Relaxed structures: amorphous Al50Mg21Si18K11 oxide

A learned potential made each cell by melting and quenching, and DFT then relaxed it at 0 K.

A cell of the glass, with its volume free (Al21K5Mg9O59Si8), relaxed in r2SCAN+rVV10:
102
Lattice="10.9004 0 0 0 10.9004 0 0 0 10.9004" pbc="T T T"
O 1.967 2.173 0.241
O 6.466 4.413 0.183
Al 8.681 5.76 0.309
Mg 0.343 10.542 0.261
O 4.995 6.576 0.439
O 7.8 1.547 0.507
O 5.684 10.472 0.595
O 10.3 8.869 0.677
O 10.378 6.136 0.838
O 2.16 10.31 0.811
O 3.941 4.152 0.922
Al 2.941 8.794 0.901
Si 8.682 8.797 0.913
Si 5.258 5.048 1.048
O 0.702 3.956 1.32
O 8.093 7.363 1.257
O 10.804 1.168 1.365
O 1.905 7.513 1.423
Si 1.012 2.396 1.53
Al 0.199 7.519 1.595
O 8.506 4.898 1.907
Mg 9.041 1.473 2.082
O 8.327 9.874 2.129
Al 10.272 4.701 2.182
Mg 5.118 7.446 2.236
Al 5.086 10.565 2.237
O 4.109 9.075 2.255
O 4.326 1.134 2.632
O 5.595 5.539 2.565
O 1.947 2.247 2.88
O 10.016 3.035 2.928
Mg 7.458 6.172 2.992
K 2.663 5.07 3.133
O 10.583 8.013 3.211
O 6.555 8.129 3.222
Si 7.471 9.398 3.505
O 0.111 5.514 3.609
K 1.634 9.799 3.581
Si 3.325 1.846 3.652
O 6.459 10.746 3.652
O 8.732 1.355 4.12
Si 0.157 6.953 4.346
O 3.964 3.109 4.431
Si 9.815 2.597 4.456
O 2.868 0.801 4.836
Al 7.12 1.27 4.836
O 8.323 9.017 4.8
O 1.643 7.367 4.866
O 7.668 6.109 4.963
O 6.655 2.987 5.096
O 0.219 2.08 5.22
O 9.209 3.827 5.286
O 10.101 6.92 5.685
Al 7.578 4.499 5.759
Al 8.425 7.494 5.757
Al 1.599 1.309 5.893
Al 4.98 3.288 5.865
O 7.184 0.555 6.375
K 5.493 9.33 6.368
O 5.857 4.873 6.463
Mg 10.311 5.016 6.534
O 3.854 6.879 6.574
Al 2.068 7.083 6.554
K 9.385 10.277 6.738
O 0.931 10.879 6.752
O 3.593 4.238 6.894
O 1.277 5.548 6.961
O 5.161 1.985 7.068
Si 4.52 5.546 7.168
O 2.186 2.205 7.352
O 8.411 4.723 7.415
O 8.07 8.077 7.36
Al 1.846 4.032 7.744
O 1.709 8.328 7.71
Al 7.002 1.484 7.876
Al 3.787 1.605 8.034
O 10.893 3.542 7.972
Al 1.763 10.011 8.036
Mg 0.114 1.487 8.184
O 8.998 1.681 8.187
O 3.421 10.743 8.366
Al 9.151 3.447 8.49
O 5.027 5.835 8.7
Mg 6.929 5.06 8.777
O 7.001 3.018 8.884
O 6.454 0.275 9.045
Al 7.606 8.078 9.025
O 5.896 8.374 9.041
O 0.885 0.017 9.333
O 2.42 4.405 9.333
Mg 4.907 9.977 9.544
O 3.963 2.038 9.693
K 1.079 6.506 9.697
O 7.967 6.523 9.724
Al 4.764 7.253 9.755
O 8.933 4.082 10.193
O 3.602 8.499 10.191
Mg 2.644 0.627 10.307
O 8.088 9.433 10.387
Al 3.106 3.367 10.505
Al 7.102 0.107 10.639
Al 7.498 3.093 10.597

A cell of the glass, with its volume free (Al21K5Mg9O57Si7), relaxed in r2SCAN+rVV10:
99
Lattice="10.815 0 0 0 10.815 0 0 0 10.815" pbc="T T T"
Si 10.296 0.92 0.078
Al 7.848 0.32 0.439
O 7.802 9.429 0.402
O 4.954 8.709 0.631
O 2.932 6.444 0.698
O 0.457 10.661 0.704
O 3.801 0.734 0.781
O 7.493 3.799 0.955
O 6.591 6.619 0.954
Al 6.615 8.396 1.092
Al 2.209 10.499 1.124
O 6.488 1.117 1.181
Al 5.894 2.983 1.158
Al 3.211 4.795 1.212
K 10.703 7.944 1.246
O 9.189 1.424 1.263
O 10.583 3.795 1.475
Al 3.666 7.847 1.473
O 4.964 4.612 1.626
Al 8.971 3.139 1.824
O 2.473 8.963 1.943
Al 4.987 0.667 2.141
Al 5.748 6.035 2.409
O 5.086 2.381 2.677
O 2.609 4.059 2.69
O 2.209 0.543 2.782
O 6.865 8.392 2.815
O 4.544 7.231 2.928
Mg 0.696 4.176 3.274
O 5.008 10.263 3.315
O 7.106 5.727 3.448
O 8.688 3.299 3.507
Al 4.005 3.48 3.59
O 0.533 6.038 3.669
O 9.41 7.876 3.739
Mg 2.608 9.576 3.794
Al 7.777 7.365 3.997
Al 5.387 8.632 3.978
Al 2.046 1.378 4.269
Si 0.054 7.423 4.321
O 1.049 8.647 4.278
Al 7.887 4.493 4.446
O 0.801 2.587 4.539
O 4.553 4.717 4.71
O 3.524 2.264 4.765
K 6.987 1.113 4.859
O 6.587 7.938 5.137
O 4.016 8.844 5.199
O 8.703 5.736 5.354
O 2.227 0.157 5.556
O 6.8 3.73 5.577
K 2.696 6.552 5.874
Si 5.44 4.468 6.048
O 10.7 7.224 5.992
K 10.46 10.105 6.01
Al 0.567 2.958 6.252
O 0.103 4.608 6.383
Si 9.93 5.859 6.396
Al 3.459 10.001 6.379
Al 3.686 2.064 6.508
O 4.606 0.544 6.795
O 5.625 5.835 6.887
Mg 6.23 8.02 6.975
O 2.14 2.744 7.125
O 10.457 1.824 7.173
O 4.759 3.386 7.155
O 7.011 9.741 7.325
Al 6.118 0.272 7.837
O 2.975 9.169 7.846
O 7.082 1.698 7.908
O 9.343 6.097 7.893
Mg 8.952 1.902 8.327
Mg 1.217 1.335 8.375
O 0.648 10.32 8.49
O 3.384 5.541 8.607
Al 5.042 6.066 8.58
Mg 6.513 3.332 8.688
O 5.398 7.735 8.702
Mg 3.17 3.634 8.777
K 9.109 8.707 8.931
O 8.642 3.744 9.004
Si 1.731 9.242 8.972
O 3.103 1.652 9.127
Si 9.477 5.126 9.192
O 1.077 7.813 9.313
O 5.275 0.112 9.425
O 6.145 5.046 9.508
O 0.245 4.887 9.586
Mg 4.446 9.117 9.597
Mg 1.943 6.171 9.729
O 9.035 0.555 9.871
Si 4.305 1.243 10.103
O 0.309 2.091 10.118
O 5.175 2.644 10.325
O 2.627 9.762 10.254
O 8.835 5.988 10.403
O 2.391 3.968 10.71
Al 0.673 3.671 10.799
Al 7.271 5.358 10.804

A cell of the glass, with its volume free (Al22K4Mg9O60Si8), relaxed in r2SCAN+rVV10:
103
Lattice="10.8284 0 0 0 10.8284 0 0 0 10.8284" pbc="T T T"
O 9.22 6.956 0.118
Al 8.114 5.472 0.161
O 3.434 0.997 0.291
Si 2.758 5.884 0.297
Al 10.577 10.72 0.344
O 9.349 4.233 0.429
Si 2.853 10.328 0.411
Al 8.903 2.547 0.638
O 3.809 4.714 0.783
Al 7.79 10.099 0.819
O 1.344 3.073 0.861
Mg 0.282 5.004 0.924
O 1.342 10.412 0.932
O 6.433 0.382 1.055
O 6.71 5.536 1.146
Mg 3.465 2.7 1.18
O 3.782 9.292 1.267
O 5.493 2.813 1.416
O 9.255 10.794 1.541
Al 5.408 4.54 1.587
O 1.788 6.296 1.584
Al 9.184 7.634 1.81
O 7.688 8.625 1.751
O 8.139 2.273 2.225
O 10.713 8.326 2.166
Al 6.422 1.613 2.365
Si 0.953 2.837 2.472
O 4.589 7.092 2.747
Si 3.9 8.569 2.702
O 10.713 1.694 2.779
O 0.215 4.251 2.791
O 8.936 6.288 2.897
Al 1.182 7.381 2.861
O 2.453 2.607 3
Al 9.083 0.974 3.125
O 4.892 4.559 3.347
O 2.484 8.45 3.404
O 5.024 9.527 3.483
O 7.375 0.281 3.578
O 5.058 1.523 3.62
Mg 7.065 9.13 3.557
K 0.948 10.394 3.595
Al 10.196 5.395 3.808
Si 4.616 6.017 4.016
O 0.535 6.572 4.249
Mg 3.779 3.073 4.269
Si 4.837 0.107 4.363
Mg 7.901 6.369 4.679
O 3.289 0.042 4.841
O 9.444 0.441 4.879
O 3.321 5.883 4.94
O 5.905 6.457 4.913
O 9.075 4.805 4.992
O 7.966 8.313 5.055
Al 7.576 0.513 5.482
O 5.778 10.692 5.634
O 7.621 2.249 5.651
Al 8.903 3.381 5.939
O 2.878 2.426 5.985
O 1.146 0.299 6.19
Si 2.668 0.815 6.169
O 10.532 2.719 6.185
Al 10.381 0.979 6.3
K 0.443 8.136 6.282
Al 3.131 6.161 6.702
Al 5.877 6.56 6.725
O 7.612 6.212 6.842
Al 7.696 8.628 6.761
Mg 4.525 9.399 6.914
O 7.849 10.38 6.984
O 3.158 7.905 7.118
Mg 1.41 3.279 7.195
O 1.737 5.261 7.297
O 4.663 5.521 7.299
O 6.027 8.224 7.26
O 3.52 0.204 7.394
K 5.709 3.111 7.521
O 8.425 3.854 7.603
O 9.805 0.767 7.963
Si 8.319 5.402 8.073
O 8.911 8.449 8.077
O 9.773 6.004 8.437
Al 8.839 10.219 8.572
Al 0.682 5.524 8.703
Mg 9.322 2.505 8.754
O 0.155 3.658 8.826
O 2.208 2.039 8.928
O 0.783 7.388 9.009
Mg 2.553 8.121 9.001
Al 3.512 0.831 9.131
O 5.21 1.225 9.151
O 7.399 5.522 9.378
Al 9.944 7.775 9.414
O 2.988 9.926 9.656
O 7.553 10.343 9.871
Al 0.969 2.632 10.008
O 10.014 9.568 9.971
O 7.817 2.23 10.111
Al 6.53 1.026 10.187
O 1.571 5.162 10.225
O 3.456 7.06 10.336
K 5.894 7.663 10.261
O 10.352 1.63 10.602

A cell of the glass, with its volume free (Al21K5Mg9O59Si8), relaxed in r2SCAN+rVV10:
102
Lattice="11.0459 0 0 0 11.0459 0 0 0 11.0459" pbc="T T T"
O 4.681 8.12 0.063
Mg 2.147 8.542 0.175
O 8.895 10.271 0.316
Al 8.529 2.846 0.44
O 7.569 4.308 0.376
Al 4.85 10.038 0.486
O 7.183 1.648 0.564
O 10.409 6.59 0.711
Si 10.386 9.904 0.99
Mg 4.222 6.348 1.211
Al 0.532 1.742 1.411
O 2.977 2.479 1.409
O 3.301 9.8 1.376
O 9.897 2.419 1.501
O 0.201 0.075 1.591
O 2.533 7.243 1.761
O 7.514 7.914 1.93
O 5.96 10.471 1.889
Mg 6.421 4.201 1.985
O 4.435 4.601 2.035
Al 6.535 1.046 2.121
Mg 9.367 7.24 2.139
Mg 7.925 9.841 2.135
O 9.909 9.104 2.33
K 0.606 5.045 2.367
Si 4.014 3.095 2.454
O 5.454 2.346 2.563
Al 3.45 8.536 2.594
O 4.952 7.518 2.711
O 8.011 3.498 2.896
O 8.022 0.701 3.03
Si 6.519 7.328 3.036
O 0.979 2.268 3.052
Al 9.073 2.134 3.175
O 6.735 5.723 3.21
O 9.537 6.005 3.608
O 3.318 3.123 3.916
Al 8.206 4.959 3.88
K 0.892 10.479 4.059
K 3.319 5.863 4.273
O 3.124 8.865 4.255
Si 1.792 2.692 4.378
O 6.944 8.018 4.457
O 9.784 2.41 4.716
O 1.281 4.064 5.089
O 1.929 1.522 5.479
O 7.89 4.434 5.532
K 10.224 7.133 5.861
Al 3.714 8.931 5.877
Al 9.217 3.373 6.021
Si 6.362 7.778 5.968
O 5.356 6.47 6.068
K 6.526 0.57 6.239
O 5.457 9.082 6.262
O 3.009 10.33 6.653
Al 0.95 4.232 6.796
O 7.67 7.288 6.827
O 3.064 7.557 6.78
Al 2.87 1.046 6.86
O 10.259 4.554 6.887
Mg 6.727 5.179 6.883
O 4.331 1.819 7.298
O 8.575 2.327 7.272
Al 3.96 6.02 7.279
O 2.192 5.33 7.492
O 4.962 4.58 7.617
O 0.851 8.726 7.801
O 1.001 3.045 8.078
Al 2.068 9.977 8.134
O 1.939 0.642 8.371
Al 4.572 3.1 8.431
Al 2.251 7.558 8.471
Al 8.044 7.256 8.604
Si 8.903 1.622 8.671
O 7.651 5.289 8.695
O 10.266 0.756 8.763
Mg 9.537 4.545 8.764
O 3.893 6.726 8.939
O 8.614 8.98 8.852
O 7.643 0.663 9.062
Al 0.7 1.649 9.057
O 9.82 6.764 9.113
Mg 10.501 8.819 9.125
O 6.436 7.64 9.151
Mg 1.844 4.483 9.302
O 2.795 9.055 9.379
O 6.01 2.879 9.481
O 3.315 3.266 9.666
O 9.059 2.816 9.777
O 1.361 6.808 9.869
Si 5.15 7.155 9.912
Al 7.853 10.093 9.921
Al 6.63 4.541 9.973
O 0.023 4.67 10.043
Al 6.149 1.15 10.199
Si 10.902 6.261 10.306
O 6.19 10.316 10.338
O 4.424 0.838 10.736
O 5.43 5.693 10.656
O 1.231 1.822 10.761
Al 3.073 1.956 10.815
O 0.23 9.185 10.886

A cell of the glass, with its volume free (Al21K5Mg9O57Si7), relaxed in r2SCAN+rVV10:
99
Lattice="10.7317 0 0 0 10.7317 0 0 0 10.7317" pbc="T T T"
Al 2.353 3.238 0.196
O 6.009 3.477 0.243
O 4.59 8.942 0.152
Al 8.208 6.058 0.289
Mg 4.753 1.985 0.354
Mg 10.377 8.783 0.35
K 9.729 3.254 0.452
O 1.205 4.453 0.503
O 9.93 6.72 0.537
O 9.041 10.378 0.503
Al 0.914 6.127 0.619
Mg 2.921 8.058 0.914
Al 5.975 7.967 0.959
O 1.225 9.089 1.414
O 5.496 0.605 1.597
O 3.237 2.632 1.587
O 4.686 7 1.727
K 0.395 1.038 1.762
Al 6.618 4.044 1.77
O 7.575 5.479 1.835
Mg 7.388 10.645 1.896
O 1.912 6.592 2.027
O 7.635 2.688 2.143
O 6.918 8.723 2.248
O 3.134 10.446 2.643
O 5.126 4.312 2.806
Si 4.617 0.263 2.906
Al 1.65 9.553 3.039
Al 3.861 3.039 3.132
Al 4.857 6.049 3.155
O 9.976 2.795 3.373
Si 8.438 2.375 3.504
O 8.13 0.743 3.591
Si 1.862 6.568 3.631
O 4.717 1.664 3.829
K 9.057 6.759 3.823
O 0.341 10.396 3.772
O 5.358 9.974 3.923
Al 6.443 8.592 3.96
O 3.34 5.935 4.149
O 1.901 8.128 4.138
O 0.736 5.612 4.189
O 5.916 6.895 4.323
O 2.722 3.264 4.497
Mg 0.563 3.672 4.489
O 7.693 3.171 4.764
O 7.756 9.009 5.012
Al 8.001 10.721 5.21
Al 0.434 0.22 5.385
O 2.475 0.158 5.461
Mg 5.833 2.574 5.476
Al 3.344 4.662 5.458
O 5.08 4.49 5.604
Mg 4.703 0.023 5.689
O 0.781 2.004 5.807
Al 5.991 5.974 5.9
O 6.608 0.724 6.043
O 9.431 0.71 6.001
O 4.252 8.882 5.963
Mg 2.237 8.973 5.956
Al 2.554 1.807 6.062
Al 8.409 4.115 6.131
O 10.169 4.174 6.081
O 7.641 5.631 6.215
O 4.282 1.911 6.522
O 0.439 9.571 6.55
O 2.272 4.661 6.754
Al 10.078 2.265 6.935
O 5.176 6.758 7.246
Al 0.635 4.84 7.293
O 8.458 2.87 7.372
Si 4.35 8.142 7.366
Mg 7.327 1.353 7.719
O 2.753 7.991 7.758
O 2.433 1.679 7.928
O 0.284 6.379 7.935
Al 10.309 10.029 7.984
K 8.303 7.336 8.075
O 10.664 1.008 8.281
O 5.958 2.752 8.322
O 0.383 3.352 8.276
Al 4.224 2.164 8.365
O 5.168 9.145 8.36
O 8.567 10.226 8.454
Al 1.283 7.565 8.702
Si 1.122 1.991 8.805
O 0.175 8.895 9.175
O 4.542 0.698 9.515
Al 7.093 3.318 9.577
O 3.604 3.198 9.71
K 4.62 5.616 9.654
O 7.93 1.664 9.76
O 8.108 4.728 9.831
Si 5.166 9.958 9.757
Si 8.167 0.062 9.936
O 1.951 7.025 10.228
O 6.71 10.138 10.265
O 1.31 1.906 10.375
O 7.033 7.26 10.515

A cell of the glass, with its volume free (Al22K4Mg9O60Si8), relaxed in r2SCAN+rVV10:
103
Lattice="10.739 0 0 0 10.739 0 0 0 10.739" pbc="T T T"
O 7.309 7.659 0
Al 3.366 9.326 0.048
O 6.491 2.323 0.059
O 3.154 0.33 0.229
O 1.159 2.14 0.227
O 0.947 5.672 0.273
O 9.041 1.015 0.629
O 6.563 4.988 0.563
O 5.023 9.194 0.58
Mg 5.347 0.554 0.739
Si 1.879 0.932 1.123
Al 5.878 7.721 1.086
Si 6.611 3.472 1.204
O 9.266 6.359 1.281
O 2.492 8.451 1.256
Mg 9.897 2.683 1.432
K 2.883 4.155 1.433
O 0.77 10.552 1.375
Si 0.091 5.821 1.622
O 8.034 3.402 1.94
O 9.735 8.993 1.956
Al 9.555 0.037 2.08
O 5.266 3.376 2.079
O 10.575 4.356 2.249
O 4.821 6.77 2.251
Al 8.559 7.787 2.255
O 2.564 1.555 2.437
O 6.947 8.501 2.36
Al 3.651 8.077 2.503
O 5.717 0.873 2.703
O 0.707 6.8 2.74
Mg 0.918 8.947 2.684
O 10.252 1.522 2.929
Mg 8.772 4.867 2.942
O 4.717 9.269 3.275
Al 6.408 10.009 3.302
O 8.205 10.646 3.367
Al 5.525 2.456 3.573
O 8.43 6.691 3.671
O 2.558 8.23 3.913
Mg 5.494 5.944 3.956
Al 2.775 1.515 4.158
O 6.32 4.168 4.231
O 0.481 10.238 4.219
Si 0.07 1.042 4.379
O 3.887 2.897 4.417
Mg 1.587 6.509 4.42
O 8.919 4.024 4.713
Al 3.713 9.412 4.677
O 6.963 1.946 4.921
O 1.289 1.952 4.955
O 3.719 5.759 4.978
O 3.466 0.285 5.126
Al 7.981 0.398 5.073
O 6.518 10.06 5.129
Si 7.448 3.49 5.181
O 1.284 4.618 5.206
Al 3 4.139 5.371
Al 8.279 6.821 5.394
O 9.578 1.356 5.45
O 6.517 6.526 5.65
Al 10.347 4.399 5.763
O 9.853 6.157 6.02
O 4.259 8.51 6.059
Al 3.466 6.989 6.278
O 1.764 7.14 6.293
Mg 6.208 8.51 6.294
O 8.192 8.279 6.362
O 7.204 3.837 6.739
O 8.447 0.034 6.946
O 3.668 3.974 7.004
Mg 5.86 5.273 7.035
Al 0.218 7.214 7.037
O 10.554 8.921 7.101
K 1.93 10.335 7.106
K 5.323 1.018 7.175
O 9.793 3.476 7.162
Al 9.522 1.609 7.339
Si 9.011 9.286 7.344
O 4.342 6.507 7.743
O 0.163 1.138 8.29
Al 8.321 3.887 8.275
O 5.914 8.518 8.375
Si 3.159 3.553 8.485
O 2.926 1.946 8.576
O 8.25 2.114 8.636
O 0.176 6.578 8.594
O 6.905 5.143 8.768
O 1.538 3.927 8.859
Si 4.576 7.697 8.865
O 8.671 9.034 8.885
O 3.313 8.677 9.139
Al 1.247 2.087 9.2
Al 0.318 5.139 9.465
O 4.186 4.137 9.579
O 9.386 4.524 9.627
Al 7.11 9.027 9.635
Al 5.531 5.178 9.901
O 6.736 10.675 10.032
Al 7.819 1.296 10.16
O 4.913 6.807 10.206
K 0.158 8.687 10.215
Mg 8.169 5.908 10.393
